AgAlGeSeS3 (P1)

This crystal was modelled from AgAlGeSe4 (I-4; itself a constructed crystal) by replacing 75% of the Se by S in an ordered pattern.

Method
Structure relaxed by r2SCAN in our DFT code. Relaxed separately: the hybrid HSE06 (VASP) and PBEsol (our DFT code).

Computing times, on virtual CPUs of a shared AMD EPYC server
Method | k-points | One run
r2SCAN (our DFT code) | 6×6×6 | 3.1 min on 1 CPU
PBEsol (our DFT code) | 6×6×6 | 76 s on 1 CPU
r2SCAN+D3(BJ) (our DFT code) | 6×6×6 | 80 s on 1 CPU
HSE06 (VASP) | 3×3×3 | not given
One run is the wall time to compute the 7-atom cell from scratch, at fixed geometry with those k-points, plus any analysis of its bands, orbitals and charges, which differs between methods. Semilocal runs correct the energies, forces and stresses of HSE06 (VASP) for a coarse k-mesh, and a single run's time leaves them out.

The formation energy's elemental references include the S8 molecule. The HSE06 k-mesh is coarse, which can put its gap about 0.05 eV off.

Structure
The crystal is triclinic (P1). Its primitive cell in POSCAR format:
AgAlGeSeS3
1.0
-2.9019 2.8084 4.9943
2.8153 -2.7963 4.9408
2.9342 2.8286 -4.9878
Al Ge S Se Ag
1 1 3 1 1
Direct
0.2431 0.7531 0.5009
0.4969 0.4971 0.9929
0.3984 0.852 0.9822
0.1435 0.1355 0.5425
0.8631 0.4198 0.0118
0.5957 0.5798 0.4579
0.0094 0.0128 0.0116

Al has 3 S at 2.27 and 1 Se at 2.40 Å; Ag has 3 S at 2.55 to 2.57 and 1 Se at 2.66 Å; Ge has 3 S at 2.23 to 2.24 and 1 Se at 2.36 Å.

Stability
At 0 K, r2SCAN finds no imaginary vibration at the zone centre.

Properties
Property | r2SCAN | HSE06 | PBEsol
Band gap (eV) | 2.21 | 2.95 | 1.78
Formation energy (eV/atom) | −0.671 | −0.640 | −0.551
Volume per atom (Å³) | 23.00 | 23.17 | 22.08
Mean static permittivity | 8.4 | n/a | 9.7
Bulk modulus (GPa) | n/a | n/a | 39
Harmonic-mean electron mass (m_e) | 0.287 | 0.275 | 0.247

In r2SCAN the gap is indirect; the valence edge is mainly S p and Ag d. Local-orbital WC in the program SIESTA disagrees on the harmonic-mean electron mass, giving 0.570 m_e. TM in the program VASP has no result, as its relaxation didn't settle in 14 steps.